Relaxed structures: Cm ScAl3N4(010) [wurtzite (11-20)] on P63mc AlN(11-20)

1 cell of ScAl3N4(010) on 2 of AlN(11-20), with [001] along [1-100]; the film is strained by −1.7% and −3.9% in the plane and +2.6% along its normal. The learned potential PET-MAD placed the film on the substrate, for up to three pairs of terminations. DFT then relaxed up to 6 Å on each side of the interface, with the rest of the substrate held and the rest of the film rigid, and the same atoms of each slab alone.

The interface (84 Al, 96 N and 12 Sc atoms), relaxed in r2SCAN+rVV10:
192
Lattice="0 5.3721 0 -9.9436 0 0 0 0 50.4" pbc="T T F"
N -6.837 0.896 6.775
N -1.865 0.896 6.775
N -9.321 4.478 6.776
N -4.349 4.478 6.776
Al -5.074 0.734 6.946
Al -0.103 0.734 6.946
Al -7.559 4.64 6.943
Al -2.587 4.64 6.943
N -9.352 1.79 8.296
Al -7.456 1.804 8.258
N -4.381 1.79 8.296
Al -2.484 1.804 8.258
N -6.867 3.582 8.294
Al -4.971 3.568 8.258
N -1.895 3.582 8.294
Al 0.001 3.568 8.258
N -6.881 0.905 9.851
Al -4.981 0.891 9.87
N -1.909 0.905 9.851
Al -0.009 0.891 9.87
N -9.366 4.468 9.851
Al -7.466 4.482 9.869
N -4.394 4.468 9.851
Al -2.494 4.482 9.869
N -9.361 1.79 11.404
Al -7.466 1.794 11.406
N -4.389 1.79 11.404
Al -2.494 1.794 11.406
N -6.876 3.582 11.403
Al -4.98 3.579 11.405
N -1.904 3.582 11.403
Al -0.009 3.579 11.405
N -6.878 0.895 12.952
Al -4.98 0.895 12.952
N -1.906 0.895 12.952
Al -0.008 0.895 12.952
N -9.364 4.477 12.952
Al -7.466 4.477 12.952
N -4.392 4.477 12.952
Al -2.494 4.477 12.952
N -9.364 1.791 14.503
Al -7.466 1.791 14.503
N -4.392 1.791 14.503
Al -2.494 1.791 14.503
N -6.878 3.581 14.503
Al -4.98 3.581 14.503
N -1.906 3.581 14.503
Al -0.008 3.581 14.503
N -6.878 0.895 16.054
Al -4.98 0.895 16.054
N -1.906 0.895 16.054
Al -0.008 0.895 16.054
N -9.364 4.477 16.054
Al -7.466 4.477 16.054
N -4.392 4.477 16.054
Al -2.494 4.477 16.054
N -9.364 1.791 17.605
Al -7.466 1.791 17.605
N -4.392 1.791 17.605
Al -2.494 1.791 17.605
N -6.878 3.581 17.605
Al -4.98 3.581 17.605
N -1.906 3.581 17.605
Al -0.008 3.581 17.605
Al -2.498 4.478 19.14
N -6.877 0.896 19.151
Al -4.98 0.897 19.16
N -1.905 0.892 19.151
Al -0.008 0.895 19.159
N -9.36 4.477 19.157
Al -7.464 4.478 19.155
N -4.395 4.477 19.161
N -9.368 1.79 20.719
Al -7.469 1.791 20.696
N -4.387 1.789 20.717
Al -2.49 1.787 20.701
N -6.876 3.579 20.706
Al -4.982 3.579 20.715
N -1.906 3.575 20.668
Al -0.009 3.584 20.709
N -6.872 0.896 22.231
Al -2.5 4.463 22.204
Al -4.979 0.898 22.273
N -1.911 0.872 22.251
Al -0.012 0.891 22.275
N -9.345 4.481 22.259
Al -7.459 4.48 22.254
N -4.404 4.47 22.286
N -1.843 3.526 23.651
N -9.362 1.776 23.845
Al -7.474 1.776 23.772
N -4.385 1.796 23.837
Al -2.489 1.799 23.787
Al -9.922 3.574 23.805
N -6.915 3.569 23.823
Al -5.018 3.579 23.847
N -6.85 0.858 25.241
Al -4.982 0.904 25.397
Al -0.026 0.945 25.439
N -1.911 1.063 25.418
N -9.42 4.485 25.425
Al -7.485 4.492 25.376
N -4.503 4.461 25.443
Sc -2.437 4.465 25.354
Sc -7.402 1.776 26.975
N -4.469 1.806 27.035
Al -2.521 1.823 27.029
N -1.839 3.53 27.009
N -6.932 3.763 27.03
N -9.458 1.774 27.066
Al -9.926 3.597 27.05
Al -5.041 3.643 27.055
N -6.816 0.854 28.643
Al -4.964 0.918 28.676
Al -0.07 0.96 28.682
N -1.965 1.07 28.671
N -9.428 4.504 28.68
Al -7.496 4.517 28.666
N -4.518 4.46 28.685
Sc -2.457 4.467 28.66
N -9.497 1.777 30.32
Sc -7.436 1.781 30.299
N -4.455 1.818 30.309
Al -2.522 1.829 30.308
N -1.841 3.535 30.308
Al -9.932 3.611 30.318
Al -5.054 3.643 30.311
N -6.943 3.756 30.306
N -6.805 0.854 31.949
Al -4.96 0.925 31.949
Al -0.087 0.958 31.949
N -1.981 1.062 31.949
N -9.419 4.509 31.949
Al -7.483 4.522 31.949
N -4.542 4.46 31.948
Sc -2.478 4.465 31.949
N -9.513 1.774 33.591
Sc -7.45 1.779 33.592
N -4.447 1.823 33.591
Al -2.511 1.836 33.592
N -1.833 3.54 33.592
Al -9.932 3.611 33.592
Al -5.059 3.644 33.591
N -6.953 3.748 33.592
N -6.805 0.854 35.234
Al -4.96 0.925 35.234
Al -0.087 0.958 35.234
N -1.981 1.062 35.234
N -9.419 4.509 35.234
Al -7.483 4.522 35.234
N -4.542 4.46 35.233
Sc -2.478 4.465 35.234
N -9.513 1.774 36.876
Sc -7.45 1.779 36.876
N -4.447 1.823 36.876
Al -2.511 1.836 36.877
N -1.833 3.54 36.877
Al -9.932 3.611 36.877
Al -5.059 3.644 36.876
N -6.953 3.748 36.877
N -6.805 0.854 38.519
Al -4.96 0.925 38.519
Al -0.087 0.958 38.519
N -1.981 1.062 38.519
N -9.419 4.509 38.519
Al -7.483 4.522 38.519
N -4.542 4.46 38.519
Sc -2.478 4.465 38.519
N -9.49 1.767 40.126
N -4.452 1.812 40.144
Al -5.048 3.634 40.11
Al 0.001 3.593 40.12
Sc -7.43 1.762 40.199
Al -2.508 1.841 40.151
N -1.857 3.562 40.211
N -6.941 3.745 40.16
N -4.482 4.477 41.717
Al -4.974 0.9 41.772
Al -0.003 0.93 41.786
N -1.903 1.086 41.792
N -9.43 4.471 41.763
Al -7.497 4.472 41.833
N -6.826 0.833 41.903
Sc -2.417 4.498 41.923
Al -5.153 3.463 43.078
Al -2.599 1.996 43.234
Al -0.047 3.378 43.186
N -9.306 1.736 43.31
N -4.402 1.833 43.302
N -6.908 3.646 43.4
N -1.787 3.543 43.606
Sc -7.365 1.683 43.656

The strained slab of Cm ScAl3N4(010) [wurtzite (11-20)] alone (36 Al, 48 N and 12 Sc atoms), relaxed in r2SCAN+rVV10:
96
Lattice="0 5.3721 0 -9.9436 0 0 0 0 32" pbc="T T F"
Sc -2.388 4.352 6.746
N -6.744 0.849 6.786
N -1.928 0.942 7.028
N -4.314 4.422 7.124
N -9.359 4.518 7.116
Al -5.005 0.69 7.226
Al -7.558 4.671 7.161
Al -0.172 0.772 7.344
Sc -7.375 1.813 8.477
N -1.839 3.506 8.498
Al -2.524 1.787 8.579
Al -9.936 3.582 8.641
Al -4.971 3.611 8.638
N -6.868 3.768 8.622
N -9.435 1.788 8.706
N -4.451 1.781 8.656
N -6.825 0.871 10.187
Sc -2.444 4.457 10.179
Al -4.968 0.897 10.288
Al -0.064 0.956 10.319
N -1.955 1.069 10.258
N -4.504 4.447 10.292
N -9.429 4.498 10.28
Al -7.487 4.525 10.257
N -9.486 1.785 11.925
Sc -7.423 1.785 11.871
N -4.462 1.812 11.901
Al -2.525 1.831 11.888
N -1.854 3.547 11.87
Al -9.943 3.612 11.911
Al -5.045 3.64 11.903
N -6.936 3.762 11.891
N -6.806 0.856 13.534
Al -4.961 0.927 13.534
Al -0.087 0.96 13.534
N -1.982 1.064 13.535
N -9.419 4.511 13.534
Al -7.484 4.524 13.534
N -4.542 4.462 13.534
Sc -2.478 4.466 13.534
N -9.514 1.776 15.176
Sc -7.45 1.78 15.177
N -4.447 1.825 15.177
Al -2.512 1.838 15.177
N -1.834 3.542 15.177
Al -9.933 3.613 15.177
Al -5.059 3.646 15.177
N -6.954 3.75 15.177
N -6.806 0.856 16.82
Al -4.961 0.927 16.82
Al -0.087 0.96 16.819
N -1.982 1.064 16.82
N -9.419 4.511 16.819
Al -7.484 4.524 16.82
N -4.542 4.462 16.819
Sc -2.478 4.466 16.819
N -9.514 1.776 18.461
Sc -7.45 1.78 18.462
N -4.447 1.825 18.462
Al -2.512 1.838 18.462
N -1.834 3.542 18.462
Al -9.933 3.613 18.462
Al -5.059 3.646 18.462
N -6.954 3.75 18.462
N -6.806 0.856 20.105
Al -4.961 0.927 20.105
Al -0.087 0.96 20.104
N -1.982 1.064 20.105
N -9.419 4.511 20.104
Al -7.484 4.524 20.105
N -4.542 4.462 20.104
Sc -2.478 4.466 20.104
N -9.491 1.768 21.712
N -4.452 1.814 21.729
Al -2.509 1.843 21.737
Al -5.048 3.635 21.696
Al 0 3.595 21.706
N -6.942 3.747 21.745
Sc -7.431 1.764 21.784
N -1.857 3.564 21.797
N -9.43 4.473 23.349
N -4.483 4.479 23.303
Al -4.975 0.902 23.358
Al -0.004 0.932 23.372
N -1.903 1.088 23.377
Al -7.498 4.474 23.419
N -6.827 0.834 23.489
Sc -2.417 4.5 23.509
Al -5.154 3.464 24.664
Al -2.599 1.998 24.819
Al -0.048 3.38 24.771
N -9.307 1.738 24.896
N -4.403 1.834 24.887
N -6.909 3.648 24.985
Sc -7.366 1.684 25.241
N -1.788 3.545 25.191
